Relaxed structures from a DFT study of these cases:
- MoCl5 adsorbed on a full inhibitor layer of dichlorodimethylsilane (bound by SiMe2Cl2 + H* → SiC2H6Cl* + HCl; 3.6 per nm²) on amorphous Al2O3 with 7.2 OH per nm²
- the reaction O-[C2H6ClSi]* + MoCl5 → O-MoCl4* + [C2H6ClSi]Cl at a full inhibitor layer of dichlorodimethylsilane (bound by SiMe2Cl2 + H* → SiC2H6Cl* + HCl; 3.6 per nm²) on amorphous Al2O3 with 7.2 OH per nm²
- the reaction MoCl5 → MoCl4* + Cl* at a full inhibitor layer of dichlorodimethylsilane (bound by SiMe2Cl2 + H* → SiC2H6Cl* + HCl; 3.6 per nm²) on amorphous Al2O3 with 7.2 OH per nm²
- the reaction O-H* + MoCl5 → O-MoCl4* + HCl at a full inhibitor layer of dichlorodimethylsilane (bound by SiMe2Cl2 + H* → SiC2H6Cl* + HCl; 3.6 per nm²) on amorphous Al2O3 with 7.2 OH per nm²
- MoCl5 adsorbed on a full inhibitor layer of dichlorodimethylsilane (bound by SiMe2Cl2 + H* → SiC2H6Cl* + HCl; 3.6 per nm²), less one molecule per cell, on amorphous Al2O3 with 7.2 OH per nm²
- the reaction O-H* + MoCl5 → O-MoCl4* + HCl at a full inhibitor layer of dichlorodimethylsilane (bound by SiMe2Cl2 + H* → SiC2H6Cl* + HCl; 3.6 per nm²), less one molecule per cell, on amorphous Al2O3 with 7.2 OH per nm²
- the reaction MoCl5 → MoCl4* + Cl* at a full inhibitor layer of dichlorodimethylsilane (bound by SiMe2Cl2 + H* → SiC2H6Cl* + HCl; 3.6 per nm²), less one molecule per cell, on amorphous Al2O3 with 7.2 OH per nm²
- the reaction O-[C2H6ClSi]* + MoCl5 → O-MoCl4* + [C2H6ClSi]Cl at a full inhibitor layer of dichlorodimethylsilane (bound by SiMe2Cl2 + H* → SiC2H6Cl* + HCl; 3.6 per nm²), less one molecule per cell, on amorphous Al2O3 with 7.2 OH per nm²

They can include metastable forms and reference structures, such as a clean host or a free molecule. Learned potentials proposed many of the starting structures, and made any amorphous part.

A slab (Al36C6Cl7H28MoO61Si3, net moment 1 μB), relaxed in r2SCAN+rVV10 with the first 52 atoms held:
142
Lattice="10.3634 0 0 -0.0736 10.699 0 0 0 30" pbc="T T F"
H 0.559 4.656 6
H 9.607 0.713 6.199
H 5.632 10.403 6.731
O 0.467 5.129 6.829
O 9.748 10.666 6.761
H 9.216 6.821 7.071
O 5.081 10.394 7.52
H 5.85 3.325 7.611
H 1.074 0.032 7.696
O 8.667 6.339 7.703
O 9.895 2.857 7.856
O 7.309 9.059 7.923
O 7.394 1.112 8.008
O 5.21 2.731 8.013
O 2.407 3.369 8.13
Al 9.449 4.684 8.081
Al 1.776 5.05 8.104
O 2.843 6.349 8.106
Al 8.641 10.293 8.097
O 1.708 0.529 8.281
Al 1.059 2.227 8.485
Al 5.694 1.061 8.626
O 7.882 4.029 8.639
O 9.609 8.793 8.656
Al 8.473 2.212 8.85
Al 5.698 9.097 8.78
Al 8.071 7.672 8.858
O 3.776 9.044 9.201
Al 3.864 3.176 9.336
O 0.419 4.942 9.326
O 9.387 0.712 9.424
Al 3.141 7.388 9.432
O 4.031 1.361 9.509
O 6.329 7.542 9.528
Al 2.936 10.63 9.5
O 5.972 10.427 9.972
Al 6.879 4.149 10.114
O 0.801 2.328 10.245
O 5.134 4.168 10.174
Al 10.305 8.272 10.16
O 1.593 7.613 10.329
O 9.011 7.104 10.36
O 7.605 2.534 10.503
O 2.728 4.054 10.619
Al 0.226 0.58 10.739
O 4.096 6.629 10.674
Al 0.954 4.024 10.781
O 1.936 10.629 10.955
O 7.274 5.504 11.122
Al 5.875 6.843 11.183
O 9.971 9.604 11.252
Al 4.009 4.947 11.604
Al 5.901 10.125 11.642
Al 8.877 5.927 11.708
O 10.049 4.546 11.934
Al 8.024 1.817 12.082
Al 2.004 7.294 12.095
O 9.739 1.3 12.218
O 6.398 8.44 12.178
O 4.41 10.533 12.511
O 6.911 0.546 12.576
O 2.501 5.679 12.58
O 5.237 5.982 12.62
O 4.559 3.562 12.727
O 0.272 7.484 12.702
Al 2.564 10.397 12.696
Al 10.111 9.171 12.909
O 7.678 3.147 13.147
O 2.725 8.564 13.087
O 2.324 1.423 13.271
O 8.643 6.004 13.505
O 0.864 10.265 13.602
Al 0.375 1.25 13.725
Al 3.574 2.512 13.717
Al 6.061 3.346 13.753
Al 9.66 4.323 13.786
Al 7.042 8.448 13.858
Al 5.41 0.207 14.058
O 8.798 8.875 14.053
Al 2.306 5.404 14.336
Al 5.173 6.132 14.329
O 0.249 2.882 14.37
Al 10.054 6.954 14.43
O 5.127 1.9 14.45
O 0.592 5.445 14.466
O 2.64 3.694 14.65
H 1.68 3.334 14.706
O 6.516 7.128 14.838
O 6.661 9.948 14.782
O 6.045 4.69 14.884
O 3.543 6.593 14.88
O 3.931 9.963 14.917
O 9.296 0.946 15.046
Al 2.87 8.355 14.996
O 1.035 7.979 15.199
O 8.684 4.142 15.316
Al 7.631 5.601 15.32
Al 8.351 10.172 15.384
O 8.946 6.793 15.829
Al 9.377 2.601 15.853
H 4.005 10.15 15.871
H 2.214 1.24 16.183
H 0.932 8.038 16.167
H 3.605 2.249 16.657
H 9.278 6.805 16.74
O 2.906 8.57 16.77
O 8.595 9.563 16.947
C 2.699 1.762 17.015
O 7.759 2.368 17.057
O 0.035 2.682 17.236
Cl 2.031 4.938 17.349
Cl 7.15 5.447 17.642
H 3.017 1.002 17.731
Cl 5.346 9.929 17.728
Si 1.499 2.945 17.826
H 4.685 6.382 17.94
Si 3.708 8.65 18.159
Cl 0.075 7.618 18.349
H 0.725 0.052 18.437
Si 9.089 9.274 18.449
Mo 7.263 3.132 18.516
Cl 5.021 3.385 18.744
C 4.333 7.02 18.748
H 9.658 0.897 19.032
C 10.132 10.656 19.071
H 3.512 6.494 19.242
H 7.347 7.74 19.219
H 2.649 10.54 19.442
H 5.138 7.139 19.474
C 7.826 8.629 19.628
C 2.91 9.496 19.605
C 1.617 2.925 19.674
Cl 8.773 4.075 19.938
H 2.022 8.959 19.938
H 7.061 9.367 19.859
Cl 7.12 1.374 19.983
H 2.659 2.794 19.977
H 1.029 2.115 20.106
H 1.263 3.866 20.095
H 0.094 10.489 20.099
H 3.643 9.469 20.416
H 8.333 8.344 20.554

A slab (Al36C6Cl3H29O61Si3), relaxed in r2SCAN+rVV10 with the first 52 atoms held:
138
Lattice="10.3634 0 0 -0.0736 10.699 0 0 0 27.5" pbc="T T F"
H 0.559 4.656 6
H 9.607 0.713 6.199
H 5.632 10.403 6.731
O 0.467 5.129 6.829
O 9.748 10.666 6.761
H 9.216 6.821 7.071
O 5.081 10.394 7.52
H 5.85 3.325 7.611
H 1.074 0.032 7.696
O 8.667 6.339 7.703
O 9.895 2.857 7.856
O 7.309 9.059 7.923
O 7.394 1.112 8.008
O 5.21 2.731 8.013
O 2.407 3.369 8.13
Al 9.449 4.684 8.081
Al 1.776 5.05 8.104
O 2.843 6.349 8.106
Al 8.641 10.293 8.097
O 1.708 0.529 8.281
Al 1.059 2.227 8.485
Al 5.694 1.061 8.626
O 7.882 4.029 8.639
O 9.609 8.793 8.656
Al 8.473 2.212 8.85
Al 5.698 9.097 8.78
Al 8.071 7.672 8.858
O 3.776 9.044 9.201
Al 3.864 3.176 9.336
O 0.419 4.942 9.326
O 9.387 0.712 9.424
Al 3.141 7.388 9.432
O 4.031 1.361 9.509
O 6.329 7.542 9.528
Al 2.936 10.63 9.5
O 5.972 10.427 9.972
Al 6.879 4.149 10.114
O 0.801 2.328 10.245
O 5.134 4.168 10.174
Al 10.305 8.272 10.16
O 1.593 7.613 10.329
O 9.011 7.104 10.36
O 7.605 2.534 10.503
O 2.728 4.054 10.619
Al 0.226 0.58 10.739
O 4.096 6.629 10.674
Al 0.954 4.024 10.781
O 1.936 10.629 10.955
O 7.274 5.504 11.122
Al 5.875 6.843 11.183
O 9.971 9.604 11.252
Al 4.009 4.947 11.604
Al 5.882 10.117 11.642
Al 8.891 5.922 11.698
O 10.063 4.545 11.955
Al 8.007 1.812 12.092
Al 1.995 7.293 12.077
O 9.728 1.303 12.226
O 6.374 8.454 12.205
O 2.477 5.667 12.55
O 4.386 10.541 12.501
O 6.875 0.548 12.59
O 5.236 5.961 12.609
O 0.288 7.448 12.674
Al 2.547 10.404 12.697
O 4.49 3.584 12.792
Al 10.094 9.148 12.902
O 2.745 8.539 13.077
O 7.603 3.122 13.166
O 2.291 1.439 13.304
O 8.618 5.932 13.499
O 0.887 10.232 13.547
Al 0.368 1.213 13.757
Al 3.505 2.54 13.798
Al 6.005 3.336 13.79
Al 9.693 4.338 13.827
Al 7.087 8.523 13.891
Al 5.373 0.23 14.039
O 8.833 8.611 13.968
Al 2.253 5.422 14.277
Al 5.135 6.155 14.307
O 0.211 2.882 14.399
Al 9.952 7.058 14.438
O 5.065 1.907 14.493
O 0.549 5.522 14.521
O 2.575 3.742 14.737
H 1.623 3.354 14.793
O 6.495 7.143 14.776
O 6.635 9.998 14.817
O 6.016 4.717 14.917
O 3.5 6.571 14.862
Al 2.838 8.355 14.95
O 3.858 10.005 14.9
O 9.429 0.835 15.023
Al 7.63 5.611 15.063
O 1.001 8.022 15.216
O 8.623 4.143 15.339
Al 9.234 2.529 15.808
H 3.831 10.265 15.836
Al 8.004 10.687 15.775
O 8.825 6.734 15.877
H 0.887 8.147 16.171
O 7.615 1.653 16.338
O 2.993 8.472 16.727
H 1.157 5.231 16.77
H 9.185 6.653 16.769
H 6.916 1.941 16.925
O 8.39 9.619 17.066
Cl 2.569 1.684 17.154
O 10.112 2.68 17.307
H 2.805 4.779 17.264
H 6.051 7.282 17.269
H 4.698 6.141 17.418
C 1.755 4.776 17.561
C 5.189 7.003 17.879
Cl 5.113 10.21 17.938
Si 1.161 3.051 17.954
Si 3.973 8.413 17.982
H 0.651 0.067 18.489
H 1.657 5.403 18.45
Cl 10.181 7.599 18.46
Si 8.944 9.339 18.538
H 5.541 6.695 18.865
H 9.637 0.902 19.201
C 10.085 10.643 19.155
H 7.029 8.099 19.501
C 3.106 8.474 19.615
H 2.413 9.316 19.65
C 1.266 2.857 19.799
H 2.536 7.56 19.791
C 7.682 8.909 19.821
H 7.058 9.775 20.049
H 1.268 1.825 20.139
H 2.185 3.333 20.148
H 0.086 10.393 20.154
H 0.425 3.376 20.27
H 3.832 8.59 20.422
H 8.196 8.6 20.734

A slab (Al36C6Cl8H29MoO61Si3, net moment 1 μB), relaxed in r2SCAN+rVV10 with the first 52 atoms held:
144
Lattice="10.3634 0 0 -0.0736 10.699 0 0 0 30" pbc="T T F"
H 0.559 4.656 6
H 9.607 0.713 6.199
H 5.632 10.403 6.731
O 0.467 5.129 6.829
O 9.748 10.666 6.761
H 9.216 6.821 7.071
O 5.081 10.394 7.52
H 5.85 3.325 7.611
H 1.074 0.032 7.696
O 8.667 6.339 7.703
O 9.895 2.857 7.856
O 7.309 9.059 7.923
O 7.394 1.112 8.008
O 5.21 2.731 8.013
O 2.407 3.369 8.13
Al 9.449 4.684 8.081
Al 1.776 5.05 8.104
O 2.843 6.349 8.106
Al 8.641 10.293 8.097
O 1.708 0.529 8.281
Al 1.059 2.227 8.485
Al 5.694 1.061 8.626
O 7.882 4.029 8.639
O 9.609 8.793 8.656
Al 8.473 2.212 8.85
Al 5.698 9.097 8.78
Al 8.071 7.672 8.858
O 3.776 9.044 9.201
Al 3.864 3.176 9.336
O 0.419 4.942 9.326
O 9.387 0.712 9.424
Al 3.141 7.388 9.432
O 4.031 1.361 9.509
O 6.329 7.542 9.528
Al 2.936 10.63 9.5
O 5.972 10.427 9.972
Al 6.879 4.149 10.114
O 0.801 2.328 10.245
O 5.134 4.168 10.174
Al 10.305 8.272 10.16
O 1.593 7.613 10.329
O 9.011 7.104 10.36
O 7.605 2.534 10.503
O 2.728 4.054 10.619
Al 0.226 0.58 10.739
O 4.096 6.629 10.674
Al 0.954 4.024 10.781
O 1.936 10.629 10.955
O 7.274 5.504 11.122
Al 5.875 6.843 11.183
O 9.971 9.604 11.252
Al 4.009 4.947 11.604
Al 5.869 10.108 11.64
Al 8.889 5.931 11.7
O 10.077 4.567 11.963
Al 7.993 1.788 12.09
Al 2.005 7.289 12.091
O 9.723 1.315 12.183
O 6.368 8.442 12.182
O 4.375 10.541 12.498
O 6.881 0.512 12.588
O 2.477 5.653 12.57
O 5.238 5.959 12.604
O 0.306 7.469 12.698
Al 2.542 10.396 12.705
O 4.48 3.602 12.814
Al 10.09 9.162 12.901
O 2.759 8.535 13.089
O 2.255 1.466 13.274
O 7.591 3.025 13.253
O 8.643 5.967 13.496
O 0.885 10.245 13.542
Al 0.357 1.229 13.696
Al 3.477 2.548 13.78
Al 5.985 3.31 13.842
Al 9.752 4.422 13.84
Al 7.084 8.512 13.857
O 8.827 8.638 13.965
Al 5.329 0.215 14.055
Al 2.28 5.417 14.311
Al 5.143 6.141 14.303
O 0.134 2.881 14.372
O 5.003 1.892 14.483
Al 9.989 7.102 14.47
O 0.585 5.555 14.562
O 9.32 0.817 14.847
O 2.586 3.724 14.814
O 6.498 7.142 14.753
O 6.572 9.941 14.808
O 6.032 4.721 14.92
O 3.521 6.559 14.863
O 3.78 10.058 14.896
H 1.662 3.365 14.951
Al 2.871 8.348 14.977
Al 7.632 5.667 15.072
O 8.629 4.216 15.318
O 1.045 8.05 15.255
Al 8.974 2.497 15.472
Al 7.948 10.679 15.701
H 3.784 10.32 15.835
O 8.842 6.794 15.87
O 7.403 1.668 16.054
H 0.94 8.06 16.227
O 3.152 8.417 16.73
H 9.156 6.721 16.781
H 0.76 0.729 16.886
H 6.99 1.91 16.899
O 8.528 9.844 17.07
O 9.679 2.538 17.188
H 6.266 7.689 17.153
H 1.662 10.129 17.573
C 0.913 0.118 17.774
H 5.269 6.402 17.878
Cl 4.911 10.547 17.872
C 5.587 7.445 17.972
Si 4.117 8.569 17.997
Cl 0.991 4.792 18.172
Si 9.671 9.836 18.207
Cl 0.083 7.873 18.311
H 1.227 0.783 18.583
Mo 9.439 3.535 18.583
Cl 8.178 5.437 18.656
H 6.144 7.538 18.907
Cl 7.359 2.446 19.075
Cl 3.576 2.81 19.593
C 3.248 8.494 19.627
H 2.759 7.524 19.747
H 2.49 9.27 19.732
C 8.987 10.078 19.905
H 8.611 0.362 20.029
H 8.22 9.322 20.091
H 3.975 8.611 20.434
Cl 10.295 2.781 20.52
H 9.772 9.956 20.654
H 5.974 0.887 20.974
H 6.235 4.161 21.104
H 4.428 0.209 21.511
Si 4.347 2.651 21.498
C 5.156 1.002 21.687
H 4.826 5.039 21.732
C 5.414 4.124 21.822
H 5.55 0.89 22.7
Cl 2.753 2.715 22.813
H 5.829 4.081 22.831

A slab (Al36C4Cl6H23MoO61Si2, net moment 1 μB), relaxed in r2SCAN+rVV10 with the first 52 atoms held:
133
Lattice="10.3634 0 0 -0.0736 10.699 0 0 0 30" pbc="T T F"
H 0.559 4.656 6
H 9.607 0.713 6.199
H 5.632 10.403 6.731
O 0.467 5.129 6.829
O 9.748 10.666 6.761
H 9.216 6.821 7.071
O 5.081 10.394 7.52
H 5.85 3.325 7.611
H 1.074 0.032 7.696
O 8.667 6.339 7.703
O 9.895 2.857 7.856
O 7.309 9.059 7.923
O 7.394 1.112 8.008
O 5.21 2.731 8.013
O 2.407 3.369 8.13
Al 9.449 4.684 8.081
Al 1.776 5.05 8.104
O 2.843 6.349 8.106
Al 8.641 10.293 8.097
O 1.708 0.529 8.281
Al 1.059 2.227 8.485
Al 5.694 1.061 8.626
O 7.882 4.029 8.639
O 9.609 8.793 8.656
Al 8.473 2.212 8.85
Al 5.698 9.097 8.78
Al 8.071 7.672 8.858
O 3.776 9.044 9.201
Al 3.864 3.176 9.336
O 0.419 4.942 9.326
O 9.387 0.712 9.424
Al 3.141 7.388 9.432
O 4.031 1.361 9.509
O 6.329 7.542 9.528
Al 2.936 10.63 9.5
O 5.972 10.427 9.972
Al 6.879 4.149 10.114
O 0.801 2.328 10.245
O 5.134 4.168 10.174
Al 10.305 8.272 10.16
O 1.593 7.613 10.329
O 9.011 7.104 10.36
O 7.605 2.534 10.503
O 2.728 4.054 10.619
Al 0.226 0.58 10.739
O 4.096 6.629 10.674
Al 0.954 4.024 10.781
O 1.936 10.629 10.955
O 7.274 5.504 11.122
Al 5.875 6.843 11.183
O 9.971 9.604 11.252
Al 4.009 4.947 11.604
Al 5.873 10.109 11.64
Al 8.889 5.93 11.7
O 10.076 4.562 11.964
Al 7.994 1.791 12.089
Al 2.004 7.289 12.088
O 9.724 1.312 12.198
O 6.37 8.443 12.184
O 4.379 10.546 12.496
O 6.886 0.512 12.591
O 2.474 5.653 12.565
O 5.238 5.958 12.603
O 0.305 7.464 12.696
Al 2.546 10.396 12.705
O 4.475 3.601 12.811
Al 10.095 9.158 12.901
O 2.761 8.535 13.084
O 7.58 3.046 13.221
O 2.261 1.462 13.285
O 8.643 5.966 13.496
O 0.887 10.242 13.544
Al 0.363 1.227 13.712
Al 3.483 2.547 13.786
Al 5.985 3.32 13.829
Al 9.742 4.408 13.837
Al 7.087 8.516 13.86
O 8.831 8.64 13.968
Al 5.34 0.22 14.05
Al 2.276 5.414 14.303
Al 5.141 6.144 14.301
O 0.152 2.883 14.392
O 5.017 1.897 14.484
Al 9.985 7.093 14.47
O 0.58 5.545 14.565
O 6.498 7.142 14.749
O 2.582 3.723 14.81
O 6.585 9.952 14.812
O 9.361 0.827 14.905
H 1.647 3.361 14.915
O 6.025 4.722 14.919
O 3.518 6.556 14.859
O 3.793 10.054 14.891
Al 2.873 8.346 14.971
Al 7.628 5.658 15.069
O 1.045 8.042 15.246
O 8.617 4.199 15.3
Al 9.02 2.507 15.548
Al 7.97 10.671 15.711
H 3.795 10.319 15.83
O 8.836 6.776 15.871
O 7.453 1.657 16.115
H 0.947 8.04 16.219
O 3.146 8.415 16.723
H 9.142 6.724 16.787
H 7.004 1.893 16.942
O 8.514 9.76 17.048
H 6.325 7.902 17.103
H 1.334 10.241 17.137
O 9.692 2.669 17.27
H 0.636 1.043 17.649
H 5.409 6.532 17.775
C 0.831 0.015 17.936
C 5.662 7.589 17.91
Cl 4.759 10.64 17.893
Si 4.113 8.601 17.984
Si 9.594 9.699 18.243
Cl 0.107 7.77 18.274
Cl 8.17 5.364 18.748
H 1.464 0.034 18.824
Mo 9.389 3.427 18.798
H 6.211 7.677 18.85
Cl 0.979 4.674 18.883
Cl 7.29 2.387 19.174
C 3.292 8.395 19.627
H 2.953 7.362 19.74
H 2.427 9.042 19.758
C 8.784 9.8 19.898
H 8.278 0.016 20.013
H 8.11 8.947 20.005
H 4.007 8.608 20.423
Cl 10.148 2.297 20.618
H 9.522 9.75 20.701
